Relaxed crystal structures

CaYBiSe4 (P2/m), relaxed in HSEsol:
{"group": "P2/m", "cell": {"a": 7.037, "b": 4.122, "c": 7.115, "beta": 108.31}, "sites": [["Ca", "1a", 0, 0, 0], ["Y", "1g", 0.5, 0, 0.5], ["Bi", "1f", 0, 0.5, 0.5], ["Se", "2m", 0.252, 0, 0.7425], ["Se", "2n", 0.2619, 0.5, 0.2553]]}

Ca8Y7Bi8GaSe32 (Cm), relaxed in HSEsol:
{"group": "Cm", "cell": {"a": 16.578, "b": 16.489, "c": 13.974, "beta": 125.13}, "sites": [["Ca", "2a", 0, 0, 0], ["Ca", "2a", 0.0033, 0, 0.5005], ["Ca", "2a", 0.4977, 0, 0.9994], ["Ca", "2a", 0.5043, 0, 0.4979], ["Ca", "4b", 0.001, 0.249, 0.5031], ["Ca", "4b", 0.4991, 0.251, 0.0009], ["Y", "2a", 0.2489, 0, 0.0007], ["Y", "2a", 0.2528, 0, 0.5022], ["Y", "2a", 0.7501, 0, 0.9998], ["Y", "4b", 0.2472, 0.251, 0.5013], ["Y", "4b", 0.2509, 0.2522, 0.0027], ["Bi", "4b", 0.2417, 0.3733, 0.7387], ["Bi", "4b", 0.2495, 0.125, 0.2522], ["Bi", "4b", 0.2507, 0.125, 0.7519], ["Bi", "4b", 0.2512, 0.3752, 0.257], ["Ga", "2a", 0.7864, 0, 0.507], ["Se", "2a", 0.1281, 0, 0.2551], ["Se", "2a", 0.1288, 0, 0.7558], ["Se", "2a", 0.3698, 0, 0.2449], ["Se", "2a", 0.3729, 0, 0.7487], ["Se", "2a", 0.6267, 0, 0.7531], ["Se", "2a", 0.6472, 0, 0.3048], ["Se", "2a", 0.8537, 0, 0.7121], ["Se", "2a", 0.8694, 0, 0.2469], ["Se", "4b", 0.1214, 0.3677, 0.4949], ["Se", "4b", 0.1267, 0.1254, 0.9958], ["Se", "4b", 0.1271, 0.3766, 0.0011], ["Se", "4b", 0.1278, 0.2494, 0.256], ["Se", "4b", 0.1291, 0.1234, 0.4988], ["Se", "4b", 0.129, 0.2498, 0.7578], ["Se", "4b", 0.3695, 0.2533, 0.248], ["Se", "4b", 0.3709, 0.2498, 0.7459], ["Se", "4b", 0.3721, 0.1257, 0.5044], ["Se", "4b", 0.3723, 0.3766, 0.003], ["Se", "4b", 0.3738, 0.1251, 0.008], ["Se", "4b", 0.3771, 0.3761, 0.5103]]}

Ca8Y7Bi8AlSe32 (Cm), relaxed in HSEsol:
{"group": "Cm", "cell": {"a": 16.544, "b": 16.461, "c": 13.965, "beta": 125.2}, "sites": [["Ca", "2a", 0, 0, 0], ["Ca", "2a", 0.0026, 0, 0.4925], ["Ca", "2a", 0.4981, 0, 0.9899], ["Ca", "2a", 0.5015, 0, 0.495], ["Ca", "4b", 0.0003, 0.2505, 0.4965], ["Ca", "4b", 0.4988, 0.2492, 0.9943], ["Y", "2a", 0.2501, 0, 0.9942], ["Y", "2a", 0.7488, 0, 0.9948], ["Y", "2a", 0.7516, 0, 0.4962], ["Y", "4b", 0.2466, 0.2488, 0.4946], ["Y", "4b", 0.2505, 0.2478, 0.9962], ["Bi", "4b", 0.2432, 0.1257, 0.7341], ["Bi", "4b", 0.2485, 0.3751, 0.2454], ["Bi", "4b", 0.2504, 0.1245, 0.2498], ["Bi", "4b", 0.2507, 0.3752, 0.746], ["Al", "2a", 0.2756, 0, 0.4975], ["Se", "2a", 0.1265, 0, 0.7474], ["Se", "2a", 0.1427, 0, 0.2885], ["Se", "2a", 0.3556, 0, 0.7086], ["Se", "2a", 0.37, 0, 0.241], ["Se", "2a", 0.6268, 0, 0.2482], ["Se", "2a", 0.6284, 0, 0.7498], ["Se", "2a", 0.8699, 0, 0.2392], ["Se", "2a", 0.8735, 0, 0.744], ["Se", "4b", 0.1233, 0.1285, 0.4882], ["Se", "4b", 0.1264, 0.1235, 0.9942], ["Se", "4b", 0.1261, 0.3745, 0.9892], ["Se", "4b", 0.1268, 0.2505, 0.2493], ["Se", "4b", 0.1283, 0.2498, 0.7506], ["Se", "4b", 0.1276, 0.3761, 0.4922], ["Se", "4b", 0.3698, 0.2473, 0.2419], ["Se", "4b", 0.371, 0.2502, 0.7394], ["Se", "4b", 0.3724, 0.1208, 0.5036], ["Se", "4b", 0.3724, 0.1235, 0.9971], ["Se", "4b", 0.3716, 0.3742, 0.4984], ["Se", "4b", 0.3734, 0.3746, 0.002]]}

Ca8Y7Bi8AlSe32 (Cm), relaxed in r2SCAN:
{"group": "Cm", "cell": {"a": 16.763, "b": 16.661, "c": 14.136, "beta": 125.31}, "sites": [["Ca", "2a", 0, 0, 0], ["Ca", "2a", 0.0044, 0, 0.4952], ["Ca", "2a", 0.4996, 0, 0.9941], ["Ca", "2a", 0.5047, 0, 0.4978], ["Ca", "4b", 0.001, 0.2513, 0.5004], ["Ca", "4b", 0.4999, 0.249, 0.9977], ["Y", "2a", 0.2513, 0, 0.9969], ["Y", "2a", 0.7499, 0, 0.9981], ["Y", "2a", 0.7534, 0, 0.4992], ["Y", "4b", 0.2467, 0.2488, 0.4979], ["Y", "4b", 0.252, 0.2479, 0], ["Bi", "4b", 0.243, 0.1262, 0.736], ["Bi", "4b", 0.2499, 0.375, 0.249], ["Bi", "4b", 0.2519, 0.1243, 0.2533], ["Bi", "4b", 0.252, 0.3751, 0.7495], ["Al", "2a", 0.2877, 0, 0.5037], ["Se", "2a", 0.1276, 0, 0.7501], ["Se", "2a", 0.1489, 0, 0.2994], ["Se", "2a", 0.3546, 0, 0.7093], ["Se", "2a", 0.3709, 0, 0.2442], ["Se", "2a", 0.6286, 0, 0.2513], ["Se", "2a", 0.6301, 0, 0.7528], ["Se", "2a", 0.8705, 0, 0.2426], ["Se", "2a", 0.8742, 0, 0.747], ["Se", "4b", 0.1212, 0.1321, 0.4915], ["Se", "4b", 0.1273, 0.3746, 0.9926], ["Se", "4b", 0.1279, 0.1234, 0.998], ["Se", "4b", 0.1287, 0.2501, 0.2525], ["Se", "4b", 0.1293, 0.3765, 0.4957], ["Se", "4b", 0.1301, 0.2501, 0.7547], ["Se", "4b", 0.3706, 0.2472, 0.2454], ["Se", "4b", 0.3715, 0.2501, 0.7428], ["Se", "4b", 0.3724, 0.374, 0.5015], ["Se", "4b", 0.3733, 0.1234, 0.9999], ["Se", "4b", 0.3749, 0.3748, 0.0053], ["Se", "4b", 0.3764, 0.1216, 0.5078]]}

Ca8Y7Bi8GaSe32 (Cm), relaxed in r2SCAN:
{"group": "Cm", "cell": {"a": 16.768, "b": 16.674, "c": 14.146, "beta": 125.23}, "sites": [["Ca", "2a", 0, 0, 0], ["Ca", "2a", 0.0031, 0, 0.4994], ["Ca", "2a", 0.4966, 0, 0.996], ["Ca", "2a", 0.5035, 0, 0.4967], ["Ca", "4b", 0, 0.2489, 0.5023], ["Ca", "4b", 0.4986, 0.251, 0.9994], ["Y", "2a", 0.2486, 0, 0.9997], ["Y", "2a", 0.252, 0, 0.5006], ["Y", "2a", 0.7499, 0, 0.9987], ["Y", "4b", 0.2456, 0.2511, 0.4997], ["Y", "4b", 0.2507, 0.2521, 0.0017], ["Bi", "4b", 0.2409, 0.3734, 0.737], ["Bi", "4b", 0.249, 0.1252, 0.2511], ["Bi", "4b", 0.2501, 0.1251, 0.7507], ["Bi", "4b", 0.2507, 0.3754, 0.2556], ["Ga", "2a", 0.7883, 0, 0.5062], ["Se", "2a", 0.1278, 0, 0.2537], ["Se", "2a", 0.1286, 0, 0.7546], ["Se", "2a", 0.3692, 0, 0.244], ["Se", "2a", 0.3718, 0, 0.747], ["Se", "2a", 0.6264, 0, 0.7519], ["Se", "2a", 0.6481, 0, 0.3049], ["Se", "2a", 0.8527, 0, 0.71], ["Se", "2a", 0.869, 0, 0.246], ["Se", "4b", 0.1194, 0.3668, 0.4938], ["Se", "4b", 0.1261, 0.1253, 0.9948], ["Se", "4b", 0.1267, 0.3766, 1], ["Se", "4b", 0.1283, 0.1234, 0.4977], ["Se", "4b", 0.1275, 0.2496, 0.2544], ["Se", "4b", 0.1288, 0.2498, 0.7569], ["Se", "4b", 0.3689, 0.2532, 0.2469], ["Se", "4b", 0.3699, 0.2498, 0.7444], ["Se", "4b", 0.371, 0.1258, 0.5028], ["Se", "4b", 0.3718, 0.3766, 0.0014], ["Se", "4b", 0.3736, 0.125, 0.0066], ["Se", "4b", 0.3768, 0.376, 0.5091]]}

Ca8Y7Bi8TiSe32 (C2/m), relaxed in HSEsol:
{"group": "C2/m", "cell": {"a": 16.616, "b": 16.446, "c": 13.992, "beta": 124.97}, "sites": [["Ca", "4e", 0.25, 0.25, 0], ["Ca", "4f", 0.25, 0.25, 0.5], ["Ca", "4i", 0.2514, 0, 0.499], ["Ca", "4i", 0.2525, 0, 0.008], ["Y", "2a", 0, 0, 0], ["Y", "2b", 0, 0.5, 0], ["Y", "2c", 0, 0, 0.5], ["Y", "4g", 0, 0.2516, 0], ["Y", "4h", 0, 0.253, 0.5], ["Bi", "8j", 0.0013, 0.1248, 0.75], ["Bi", "8j", 0.0021, 0.3752, 0.255], ["Ti", "2d", 0, 0.5, 0.5], ["Se", "4i", 0.1204, 0, 0.2447], ["Se", "4i", 0.123, 0, 0.7474], ["Se", "4i", 0.3787, 0, 0.754], ["Se", "4i", 0.3869, 0, 0.276], ["Se", "8j", 0.1185, 0.3797, 0.5041], ["Se", "8j", 0.1208, 0.1253, 0.5016], ["Se", "8j", 0.1206, 0.2516, 0.2457], ["Se", "8j", 0.1221, 0.1255, 0.0042], ["Se", "8j", 0.122, 0.25, 0.7446], ["Se", "8j", 0.1218, 0.376, 0.0011]]}

Ca8Y7Bi8SbSe32 (C2/m), relaxed in HSEsol:
{"group": "C2/m", "cell": {"a": 16.555, "b": 16.499, "c": 14.054, "beta": 125.35}, "sites": [["Ca", "4e", 0.25, 0.25, 0], ["Ca", "4f", 0.25, 0.25, 0.5], ["Ca", "4i", 0.2488, 0, 0.9975], ["Ca", "4i", 0.2507, 0, 0.4996], ["Y", "2a", 0, 0, 0], ["Y", "2b", 0, 0.5, 0], ["Y", "2c", 0, 0, 0.5], ["Y", "4g", 0, 0.25, 0], ["Y", "4h", 0, 0.2496, 0.5], ["Bi", "8j", 0.0004, 0.1251, 0.2503], ["Bi", "8j", 0.0012, 0.3754, 0.7499], ["Sb", "2d", 0, 0.5, 0.5], ["Se", "4i", 0.1211, 0, 0.7446], ["Se", "4i", 0.1216, 0, 0.2451], ["Se", "4i", 0.3764, 0, 0.2538], ["Se", "4i", 0.3793, 0, 0.7545], ["Se", "8j", 0.1212, 0.2507, 0.2456], ["Se", "8j", 0.1217, 0.2495, 0.7452], ["Se", "8j", 0.1222, 0.3745, 0.5046], ["Se", "8j", 0.1226, 0.125, 0.0036], ["Se", "8j", 0.123, 0.1247, 0.5037], ["Se", "8j", 0.1226, 0.3751, 0.0034]]}

Ca8Y7Bi8SnSe32 (C2/m), relaxed in HSEsol:
{"group": "C2/m", "cell": {"a": 16.606, "b": 16.493, "c": 14.024, "beta": 125.27}, "sites": [["Ca", "4e", 0.25, 0.25, 0], ["Ca", "4f", 0.25, 0.25, 0.5], ["Ca", "4i", 0.2488, 0, 0.9983], ["Ca", "4i", 0.2508, 0, 0.4992], ["Y", "2a", 0, 0, 0], ["Y", "2b", 0, 0.5, 0], ["Y", "2c", 0, 0, 0.5], ["Y", "4g", 0, 0.2506, 0], ["Y", "4h", 0, 0.2498, 0.5], ["Bi", "8j", 0.0002, 0.125, 0.2504], ["Bi", "8j", 0.0002, 0.3749, 0.2522], ["Sn", "2d", 0, 0.5, 0.5], ["Se", "4i", 0.1208, 0, 0.2449], ["Se", "4i", 0.1209, 0, 0.7453], ["Se", "4i", 0.3781, 0, 0.2588], ["Se", "4i", 0.3799, 0, 0.7542], ["Se", "8j", 0.1203, 0.2512, 0.2455], ["Se", "8j", 0.1212, 0.2493, 0.7453], ["Se", "8j", 0.1227, 0.1252, 0.0043], ["Se", "8j", 0.1226, 0.1246, 0.5034], ["Se", "8j", 0.1231, 0.3739, 0.505], ["Se", "8j", 0.1226, 0.3755, 0.0026]]}

Ca8Y7Bi8InSe32 (C2/m), relaxed in HSEsol:
{"group": "C2/m", "cell": {"a": 16.545, "b": 16.474, "c": 14.005, "beta": 125.25}, "sites": [["Ca", "4e", 0.25, 0.25, 0], ["Ca", "4f", 0.25, 0.25, 0.5], ["Ca", "4i", 0.2501, 0, 0.0021], ["Ca", "4i", 0.2509, 0, 0.4992], ["Y", "2a", 0, 0, 0], ["Y", "2b", 0, 0.5, 0], ["Y", "2c", 0, 0, 0.5], ["Y", "4g", 0, 0.2511, 0], ["Y", "4h", 0, 0.2506, 0.5], ["Bi", "8j", 0.0004, 0.1249, 0.75], ["Bi", "8j", 0.0018, 0.3748, 0.2539], ["In", "2d", 0, 0.5, 0.5], ["Se", "4i", 0.1213, 0, 0.2449], ["Se", "4i", 0.1224, 0, 0.7466], ["Se", "4i", 0.3785, 0, 0.7539], ["Se", "4i", 0.3829, 0, 0.2685], ["Se", "8j", 0.1213, 0.251, 0.2456], ["Se", "8j", 0.1224, 0.1247, 0.5034], ["Se", "8j", 0.1218, 0.2496, 0.7452], ["Se", "8j", 0.1231, 0.1253, 0.0051], ["Se", "8j", 0.1231, 0.3751, 0.5053], ["Se", "8j", 0.1229, 0.3759, 0.0025]]}

Ca8Y7Bi8ZrSe32 (C2/m), relaxed in HSEsol:
{"group": "C2/m", "cell": {"a": 16.536, "b": 16.383, "c": 14.023, "beta": 125.32}, "sites": [["Ca", "4e", 0.25, 0.25, 0], ["Ca", "4f", 0.25, 0.25, 0.5], ["Ca", "4i", 0.2506, 0, 0.0045], ["Ca", "4i", 0.2506, 0, 0.4999], ["Y", "2a", 0, 0, 0], ["Y", "2b", 0, 0.5, 0], ["Y", "2c", 0, 0, 0.5], ["Y", "4g", 0, 0.2509, 0], ["Y", "4h", 0, 0.2523, 0.5], ["Bi", "8j", 0.0002, 0.1245, 0.7488], ["Bi", "8j", 0.0018, 0.3741, 0.2525], ["Zr", "2d", 0, 0.5, 0.5], ["Se", "4i", 0.1215, 0, 0.2452], ["Se", "4i", 0.1231, 0, 0.7474], ["Se", "4i", 0.3784, 0, 0.7548], ["Se", "4i", 0.383, 0, 0.2681], ["Se", "8j", 0.1207, 0.3793, 0.5048], ["Se", "8j", 0.1224, 0.2501, 0.7455], ["Se", "8j", 0.1216, 0.2516, 0.2457], ["Se", "8j", 0.1232, 0.1254, 0.005], ["Se", "8j", 0.1226, 0.1253, 0.503], ["Se", "8j", 0.1228, 0.3756, 0.0022]]}

Ca8Y7Bi8ZrSe32 (C2/m), relaxed in r2SCAN:
{"group": "C2/m", "cell": {"a": 16.694, "b": 16.603, "c": 14.196, "beta": 125.38}, "sites": [["Ca", "4e", 0.25, 0.25, 0], ["Ca", "4f", 0.25, 0.25, 0.5], ["Ca", "4i", 0.251, 0, 0.004], ["Ca", "4i", 0.2512, 0, 0.4995], ["Y", "2a", 0, 0, 0], ["Y", "2b", 0, 0.5, 0], ["Y", "2c", 0, 0, 0.5], ["Y", "4g", 0, 0.2505, 0], ["Y", "4h", 0, 0.2539, 0.5], ["Bi", "8j", 0.0007, 0.1246, 0.7491], ["Bi", "8j", 0.002, 0.3744, 0.2525], ["Zr", "2d", 0, 0.5, 0.5], ["Se", "4i", 0.1211, 0, 0.2452], ["Se", "4i", 0.1232, 0, 0.7471], ["Se", "4i", 0.3779, 0, 0.7545], ["Se", "4i", 0.3826, 0, 0.2664], ["Se", "8j", 0.1221, 0.1253, 0.5028], ["Se", "8j", 0.1222, 0.2505, 0.7455], ["Se", "8j", 0.1215, 0.2509, 0.2458], ["Se", "8j", 0.122, 0.3777, 0.5042], ["Se", "8j", 0.1232, 0.1252, 0.0047], ["Se", "8j", 0.1226, 0.3755, 0.0023]]}

Ca8Y7Bi8MoSe32 (C2/m), relaxed in HSEsol:
{"group": "C2/m", "cell": {"a": 16.634, "b": 16.43, "c": 13.998, "beta": 125.1}, "sites": [["Ca", "4e", 0.25, 0.25, 0], ["Ca", "4f", 0.25, 0.25, 0.5], ["Ca", "4i", 0.2515, 0, 0.006], ["Ca", "4i", 0.2512, 0, 0.4995], ["Y", "2a", 0, 0, 0], ["Y", "2b", 0, 0.5, 0], ["Y", "2c", 0, 0, 0.5], ["Y", "4g", 0, 0.2512, 0], ["Y", "4h", 0, 0.2533, 0.5], ["Bi", "8j", 0.0003, 0.3764, 0.7473], ["Bi", "8j", 0.0006, 0.1252, 0.7498], ["Mo", "2d", 0, 0.5, 0.5], ["Se", "4i", 0.1205, 0, 0.2449], ["Se", "4i", 0.1223, 0, 0.7466], ["Se", "4i", 0.3788, 0, 0.7543], ["Se", "4i", 0.3843, 0, 0.2697], ["Se", "8j", 0.1158, 0.383, 0.5041], ["Se", "8j", 0.1214, 0.2509, 0.2465], ["Se", "8j", 0.1219, 0.1255, 0.0038], ["Se", "8j", 0.1217, 0.1259, 0.5027], ["Se", "8j", 0.1219, 0.2502, 0.7448], ["Se", "8j", 0.1224, 0.376, 0.0021]]}

Ca8Y7Bi8RhSe32 (C2/m), relaxed in HSEsol:
{"group": "C2/m", "cell": {"a": 16.545, "b": 16.386, "c": 13.941, "beta": 125.25}, "sites": [["Ca", "4e", 0.25, 0.25, 0], ["Ca", "4f", 0.25, 0.25, 0.5], ["Ca", "4i", 0.2507, 0, 0.0053], ["Ca", "4i", 0.2519, 0, 0.4992], ["Y", "2a", 0, 0, 0], ["Y", "2b", 0, 0.5, 0], ["Y", "2c", 0, 0, 0.5], ["Y", "4g", 0, 0.252, 0], ["Y", "4h", 0, 0.2542, 0.5], ["Bi", "8j", 0.0005, 0.1256, 0.75], ["Bi", "8j", 0.0011, 0.3776, 0.7456], ["Rh", "2d", 0, 0.5, 0.5], ["Se", "4i", 0.1208, 0, 0.2452], ["Se", "4i", 0.1227, 0, 0.747], ["Se", "4i", 0.3788, 0, 0.7537], ["Se", "4i", 0.3863, 0, 0.2765], ["Se", "8j", 0.1128, 0.388, 0.5065], ["Se", "8j", 0.122, 0.2511, 0.2477], ["Se", "8j", 0.1234, 0.1257, 0.006], ["Se", "8j", 0.1233, 0.1263, 0.5044], ["Se", "8j", 0.1226, 0.25, 0.7451], ["Se", "8j", 0.1241, 0.3763, 0.0035]]}
